Relaxed structures: P-4m2 InGaAs2(001) [zincblende (100)] on Pm-3m BaSnO3(100)

2 cells of InGaAs2(001) on 2 of BaSnO3(100), with [110] along [011]; the film is strained by −0.1% and −0.1% in the plane and +0.1% along its normal. The learned potential PET-MAD placed the film on the substrate, for up to three pairs of terminations. DFT then relaxed up to 6 Å on each side of the interface, with the rest of the substrate held and the rest of the film rigid, and the same atoms of each slab alone.

The interface (16 As, 10 Ba, 8 Ga, 8 In, 30 O and 10 Sn atoms), relaxed in r2SCAN+rVV10:
82
Lattice="4.1233 4.1233 0 -4.1233 4.1233 0 0 0 56" pbc="T T F"
O 2.059 2.06 6.768
O 2.059 6.183 6.768
Ba -4.122 4.122 6.892
Ba 0.001 4.122 6.892
O 0 2.06 8.828
O -2.061 4.122 8.829
O 2.062 4.122 8.829
Sn -2.063 6.183 8.807
O 0 6.183 8.828
Sn 2.061 6.183 8.807
O -2.063 2.062 10.878
O 2.061 2.062 10.878
Ba -0.003 4.12 10.907
Ba 4.121 4.12 10.907
Sn -2.062 2.062 12.941
O 0 2.062 12.941
Sn 2.062 2.062 12.941
O -2.062 4.123 12.941
O 2.062 4.123 12.941
O 0 6.185 12.941
Ba 0 0 15.003
O -2.062 2.062 15.003
O 2.062 2.062 15.003
Ba 0 4.123 15.003
Sn -2.062 2.062 17.064
O 0 2.062 17.064
Sn 2.062 2.062 17.064
O -2.062 4.123 17.064
O 2.062 4.123 17.064
O 0 6.185 17.064
Ba 0 0 19.126
O -2.062 2.062 19.126
O 2.062 2.062 19.126
Ba 0 4.123 19.126
O 2.062 4.123 21.105
O 0.001 2.062 21.181
Sn 2.062 2.073 21.183
O 0.001 6.186 21.181
Sn 2.062 6.175 21.183
O -2.061 4.124 21.267
O 2.063 2.24 23.247
Ba 0.018 4.124 23.239
Ba 4.108 4.124 23.24
O 2.063 6.009 23.248
O -2.059 4.124 24.976
O 0.002 2.062 25.218
O 0.002 6.187 25.218
Sn -2.06 2.154 25.271
Sn -2.06 6.094 25.271
O 2.064 4.124 25.644
Ga 2.072 4.125 27.496
As -2.051 2.291 28.083
As -2.051 5.96 28.083
In 0.012 2.065 29.683
In 0.012 6.188 29.683
As 0.001 0.003 31.29
As 0.02 4.126 31.291
Ga -2.051 4.126 32.647
Ga 2.072 4.126 32.647
As -2.051 2.064 34.012
As -2.051 6.188 34.012
In 0.011 2.064 35.616
In 0.011 6.188 35.616
As -4.113 4.126 37.219
As 0.011 4.126 37.219
Ga -2.051 4.126 38.584
Ga 2.072 4.126 38.584
As -2.051 2.064 39.949
As -2.051 6.188 39.949
In 0.011 2.064 41.552
In 0.011 6.188 41.552
As -4.113 4.126 43.156
As 0.011 4.126 43.156
Ga -2.051 4.126 44.521
Ga 2.072 4.126 44.521
As -2.052 2.062 45.873
As -2.053 6.192 45.875
In 0.009 2.066 47.494
In 0.011 6.191 47.494
Ga -2.049 4.13 49.225
As 0.248 4.128 49.186
As 3.901 4.129 49.184

The strained slab of P-4m2 InGaAs2(001) [zincblende (100)] alone (16 As, 8 Ga and 8 In atoms), relaxed in r2SCAN+rVV10:
32
Lattice="4.1233 4.1233 0 -4.1233 4.1233 0 0 0 34.56" pbc="T T F"
Ga 2.078 4.13 6.62
As -2.046 2.296 6.665
As -2.045 5.963 6.665
In 0.016 2.068 8.369
In 0.016 6.191 8.37
As -4.105 4.13 9.983
As 0.015 4.13 9.983
Ga -2.045 4.133 11.341
Ga 2.078 4.133 11.341
As -2.045 2.071 12.706
As -2.045 6.195 12.706
In 0.016 2.071 14.309
In 0.016 6.195 14.309
As -4.107 4.133 15.913
As 0.016 4.133 15.913
Ga -2.045 4.133 17.278
Ga 2.078 4.133 17.278
As -2.045 2.071 18.642
As -2.045 6.195 18.642
In 0.016 2.071 20.246
In 0.016 6.195 20.246
As -4.107 4.133 21.85
As 0.016 4.133 21.85
Ga -2.045 4.133 23.215
Ga 2.078 4.133 23.215
As -2.046 2.069 24.567
As 2.076 2.076 24.569
In 0.014 2.073 26.188
In 0.017 6.198 26.188
Ga -2.043 4.137 27.919
As 0.254 4.135 27.88
As 3.907 4.136 27.878

The interface (16 As, 10 Ba, 8 Ga, 8 In, 30 O and 10 Sn atoms), relaxed in r2SCAN+rVV10:
82
Lattice="4.1233 4.1233 0 -4.1233 4.1233 0 0 0 56" pbc="T T F"
O 2.059 2.06 6.907
O 2.059 6.183 6.907
Ba -4.122 4.122 7.031
Ba 0.001 4.122 7.031
Sn -2.063 6.183 8.945
Sn 2.061 6.183 8.945
O 0 2.06 8.967
O -2.061 4.122 8.967
O 2.062 4.122 8.967
O 0 6.183 8.967
O -2.063 2.062 11.016
O 2.061 2.062 11.016
Ba -0.003 4.12 11.045
Ba 4.121 4.12 11.045
Sn -2.062 2.062 13.079
O 0 2.062 13.079
Sn 2.062 2.062 13.079
O -2.062 4.123 13.079
O 2.062 4.123 13.079
O 0 6.185 13.079
Ba 0 0 15.141
O -2.062 2.062 15.141
O 2.062 2.062 15.141
Ba 0 4.123 15.141
Sn -2.062 2.062 17.203
O 0 2.062 17.203
Sn 2.062 2.062 17.203
O -2.062 4.123 17.203
O 2.062 4.123 17.203
O 0 6.185 17.203
Ba 0 0 19.264
O -2.062 2.062 19.264
O 2.062 2.062 19.264
Ba 0 4.123 19.264
Sn -2.059 2.061 21.328
O 0.001 2.102 21.328
O -2.089 4.124 21.348
O 2.105 4.124 21.266
O 0.001 6.145 21.326
Sn -2.059 6.187 21.328
Ba 0.057 4.124 23.347
Ba 4.107 4.124 23.345
O 2.049 2.159 23.399
O 2.042 6.091 23.4
O -1.813 4.126 25.108
Sn -2.097 2.166 25.469
O 1.844 4.125 25.516
Sn -2.105 6.085 25.467
O -0.018 1.611 25.556
O -0.016 6.644 25.573
In 3.363 4.107 27.102
As -1.648 2.264 28.168
As -1.66 5.923 28.166
Ga 0.463 2.155 29.525
Ga 0.451 6.131 29.527
As -3.751 4.144 30.871
As 0.392 4.143 30.946
In -1.677 4.137 32.504
In 2.446 4.137 32.504
As -1.677 2.075 34.107
As -1.677 6.198 34.107
Ga 0.385 2.075 35.472
Ga 0.385 6.198 35.472
As -3.739 4.137 36.837
As 0.385 4.137 36.837
In -1.677 4.137 38.44
In 2.446 4.137 38.44
As -1.677 2.075 40.044
As -1.677 6.198 40.044
Ga 0.385 2.075 41.409
Ga 0.385 6.198 41.409
As -3.739 4.137 42.773
As 0.385 4.137 42.773
In -1.677 4.137 44.377
In 2.446 4.137 44.377
As -1.675 2.088 45.976
As -1.675 6.185 45.975
Ga 0.388 2.076 47.373
Ga 0.386 6.204 47.373
As -0.016 0.019 48.822
As 0.796 4.143 48.825
In -1.671 4.125 49.083

The strained slab of P-4m2 InGaAs2(001) [zincblende (100)] alone (16 As, 8 Ga and 8 In atoms), relaxed in r2SCAN+rVV10:
32
Lattice="4.1233 4.1233 0 -4.1233 4.1233 0 0 0 34.56" pbc="T T F"
In 2.455 4.14 6.573
As -1.668 2.474 6.894
As -1.668 5.806 6.895
Ga 0.394 2.077 8.349
Ga 0.394 6.201 8.35
As -3.74 4.139 9.74
As 0.404 4.139 9.74
In -1.668 4.138 11.338
In 2.456 4.138 11.338
As -1.668 2.076 12.942
As -1.668 6.2 12.942
Ga 0.394 2.076 14.307
Ga 0.394 6.2 14.307
As -3.729 4.138 15.671
As 0.394 4.138 15.671
In -1.668 4.138 17.275
In 2.456 4.138 17.275
As -1.668 2.076 18.879
As -1.668 6.2 18.879
Ga 0.394 2.076 20.243
Ga 0.394 6.2 20.243
As -3.729 4.138 21.608
As 0.394 4.138 21.608
In -1.668 4.138 23.212
In 2.456 4.138 23.212
As -1.665 2.089 24.81
As -1.665 6.186 24.81
Ga 0.397 2.078 26.207
Ga 0.395 6.205 26.207
As -0.007 0.02 27.657
As 0.805 4.145 27.66
In -1.661 4.126 27.918

The interface (16 As, 10 Ba, 8 Ga, 8 In, 30 O and 10 Sn atoms), relaxed in r2SCAN+rVV10:
82
Lattice="4.1233 4.1233 0 -4.1233 4.1233 0 0 0 56" pbc="T T F"
O -0.001 2.059 6.734
O -2.059 4.122 6.734
O 2.064 4.122 6.734
O -0.001 6.182 6.734
Sn 2.06 2.06 6.753
Sn 2.06 6.184 6.753
Ba -0.002 4.12 8.726
Ba -0.002 8.243 8.726
O -2.062 6.184 8.779
O 2.062 6.184 8.779
O 0.001 2.061 10.835
O -2.059 4.122 10.836
O 2.064 4.122 10.836
Sn -2.061 6.183 10.841
O 0.001 6.184 10.835
Sn 2.062 6.183 10.841
Ba 0 0 12.896
O -2.062 2.062 12.896
O 2.062 2.062 12.896
Ba 0 4.123 12.896
Sn -2.062 2.062 14.957
O 0 2.062 14.957
Sn 2.062 2.062 14.957
O -2.062 4.123 14.957
O 2.062 4.123 14.957
O 0 6.185 14.957
Ba 0 0 17.019
O -2.062 2.062 17.019
O 2.062 2.062 17.019
Ba 0 4.123 17.019
Sn -2.062 2.062 19.081
O 0 2.062 19.081
Sn 2.062 2.062 19.081
O -2.062 4.123 19.081
O 2.062 4.123 19.081
O 0 6.185 19.081
Ba 0 0 21.124
O 2.061 2.061 21.123
Ba 0 4.124 21.123
O -2.061 2.063 21.163
Sn -2.061 2.063 23.219
O 0.033 2.057 23.227
Sn 2.062 2.063 23.182
O 2.057 4.094 23.198
O -2.055 4.154 23.201
O -0.032 6.192 23.224
Ba 0.002 0.002 25.198
Ba 0.003 4.126 25.197
O 2.059 6.183 25.185
O 2.063 2.064 25.407
Ga 2.065 2.064 27.322
As -2.057 3.922 28.05
As 2.066 4.33 28.05
In -4.119 4.126 29.71
In 0.005 4.127 29.71
As 0.004 2.065 31.315
As 0.007 6.188 31.315
Ga -2.056 2.065 32.669
Ga -2.056 6.188 32.669
As -2.056 4.127 34.033
As 2.067 4.127 34.033
In -4.118 4.127 35.637
In 0.005 4.127 35.637
As 0.005 2.065 37.241
As 0.005 6.188 37.241
Ga -2.056 2.065 38.605
Ga -2.056 6.188 38.605
As -2.056 4.127 39.97
As 2.067 4.127 39.97
In -4.118 4.127 41.574
In 0.005 4.127 41.574
As 0.005 2.065 43.178
As 0.005 6.188 43.178
Ga -2.056 2.065 44.542
Ga -2.056 6.188 44.542
As -2.058 4.131 45.896
As 2.066 4.124 45.894
In 0.003 0.005 47.515
In 0.006 4.13 47.515
Ga -2.054 2.069 49.246
As 0.243 2.067 49.207
As -0.227 6.191 49.206
